Relaxed crystal structures

CuHgSeBr (Pmma), relaxed in PBE:
{"group": "Pmma", "cell": {"a": 10.109, "b": 4.333, "c": 10.015}, "sites": [["Cu", "4i", 0.107, 0, 0.2817], ["Hg", "2b", 0, 0.5, 0], ["Hg", "2f", 0.25, 0.5, 0.7121], ["Se", "4j", -0.0015, 0.5, 0.7457], ["Br", "2e", 0.25, 0, 0.0639], ["Br", "2e", 0.25, 0, 0.4803]]}

AgHgSBr (Pmma), relaxed in PBE:
{"group": "Pmma", "cell": {"a": 10.035, "b": 4.638, "c": 9.785}, "sites": [["Ag", "4i", 0.0845, 0, 0.2909], ["Hg", "2b", 0, 0.5, 0], ["Hg", "2f", 0.25, 0.5, 0.7315], ["S", "4j", 0.0111, 0.5, 0.755], ["Br", "2e", 0.25, 0, 0.0395], ["Br", "2e", 0.25, 0, 0.5103]]}

AgHgSI (Pmma), relaxed in PBE:
{"group": "Pmma", "cell": {"a": 10.445, "b": 4.661, "c": 10.117}, "sites": [["Ag", "4i", 0.0729, 0, 0.2894], ["Hg", "2b", 0, 0.5, 0], ["Hg", "2f", 0.25, 0.5, 0.7378], ["S", "4j", 0.0193, 0.5, 0.7618], ["I", "2e", 0.25, 0, 0.0429], ["I", "2e", 0.25, 0, 0.5028]]}

NaHgSBr (Pmma), relaxed in PBE:
{"group": "Pmma", "cell": {"a": 8.892, "b": 5.91, "c": 8.736}, "sites": [["Na", "4i", 0.0253, 0, 0.2684], ["Hg", "2b", 0, 0.5, 0], ["Hg", "2f", 0.25, 0.5, 0.7025], ["S", "4j", -0.0161, 0.5, 0.7292], ["Br", "2e", 0.25, 0, 0.0017], ["Br", "2e", 0.25, 0, 0.5225]]}

LiHgSBr (Pmma), relaxed in PBE:
{"group": "Pmma", "cell": {"a": 10.157, "b": 4.534, "c": 9.448}, "sites": [["Li", "4i", 0.0905, 0, 0.2834], ["Hg", "2b", 0, 0.5, 0], ["Hg", "2f", 0.25, 0.5, 0.7225], ["S", "4j", 0.0161, 0.5, 0.7485], ["Br", "2e", 0.25, 0, 0.0673], ["Br", "2e", 0.25, 0, 0.4868]]}

NaHgOBr (Pmma), relaxed in PBE:
{"group": "Pmma", "cell": {"a": 9.767, "b": 4.302, "c": 9.475}, "sites": [["Na", "4i", 0.0373, 0, 0.2959], ["Hg", "2b", 0, 0.5, 0], ["Hg", "2f", 0.25, 0.5, 0.7719], ["O", "4j", 0.0401, 0.5, 0.786], ["Br", "2e", 0.25, 0, 0.0673], ["Br", "2e", 0.25, 0, 0.5198]]}

AgBaOBr (Pmma), relaxed in PBE:
{"group": "Pmma", "cell": {"a": 10.077, "b": 4.776, "c": 10.223}, "sites": [["Ba", "4i", 0.0086, 0, 0.265], ["Ag", "2b", 0, 0.5, 0], ["Ag", "2f", 0.25, 0.5, 0.8073], ["O", "4j", 0.0442, 0.5, 0.798], ["Br", "2e", 0.25, 0, 0.0539], ["Br", "2e", 0.25, 0, 0.4945]]}

RbHgOBr (Pmma), relaxed in PBE:
{"group": "Pmma", "cell": {"a": 10.38, "b": 5.075, "c": 10.356}, "sites": [["Rb", "4i", 0.0315, 0, 0.2909], ["Hg", "2b", 0, 0.5, 0], ["Hg", "2f", 0.25, 0.5, 0.8103], ["O", "4j", 0.054, 0.5, 0.8118], ["Br", "2e", 0.25, 0, 0.036], ["Br", "2e", 0.25, 0, 0.5423]]}

Na2Hg2O2ICl (Pmma), relaxed in PBE:
{"group": "Pmma", "cell": {"a": 9.756, "b": 4.434, "c": 9.262}, "sites": [["Na", "4i", 0.0254, 0, 0.3098], ["Hg", "2b", 0, 0.5, 0], ["Hg", "2f", 0.25, 0.5, 0.7605], ["O", "4j", 0.04, 0.5, 0.7768], ["I", "2e", 0.25, 0, 0.0628], ["Cl", "2e", 0.25, 0, 0.5172]]}

Li2Hg2O2BrCl (Pmma), relaxed in PBE:
{"group": "Pmma", "cell": {"a": 9.467, "b": 3.729, "c": 8.897}, "sites": [["Li", "4i", 0.05, 0, 0.2968], ["Hg", "2b", 0, 0.5, 0], ["Hg", "2f", 0.25, 0.5, 0.7352], ["O", "4j", 0.0312, 0.5, 0.7634], ["Br", "2e", 0.25, 0, 0.068], ["Cl", "2e", 0.25, 0, 0.4752]]}

LiHgOCl (Pmma), relaxed in PBE:
{"group": "Pmma", "cell": {"a": 9.293, "b": 3.668, "c": 8.908}, "sites": [["Li", "4i", 0.0618, 0, 0.2897], ["Hg", "2b", 0, 0.5, 0], ["Hg", "2f", 0.25, 0.5, 0.738], ["O", "4j", 0.028, 0.5, 0.7667], ["Cl", "2e", 0.25, 0, 0.0778], ["Cl", "2e", 0.25, 0, 0.4781]]}

Li2HgCdO2BrCl (Pmma), relaxed in PBE:
{"group": "Pmma", "cell": {"a": 9.864, "b": 3.695, "c": 8.407}, "sites": [["Li", "4i", 0.0399, 0, 0.2923], ["Hg", "2b", 0, 0.5, 0], ["Cd", "2f", 0.25, 0.5, 0.7187], ["O", "4j", 0.0335, 0.5, 0.7552], ["Br", "2e", 0.25, 0, 0.0401], ["Cl", "2e", 0.25, 0, 0.4814]]}

Li2HgCdO2BrCl (Pmma), relaxed in PBE:
{"group": "Pmma", "cell": {"a": 9.16, "b": 3.665, "c": 9.095}, "sites": [["Li", "4i", 0.0459, 0, 0.3038], ["Cd", "2b", 0, 0.5, 0], ["Hg", "2f", 0.25, 0.5, 0.7348], ["O", "4j", 0.0265, 0.5, 0.7652], ["Br", "2e", 0.25, 0, 0.0612], ["Cl", "2e", 0.25, 0, 0.473]]}
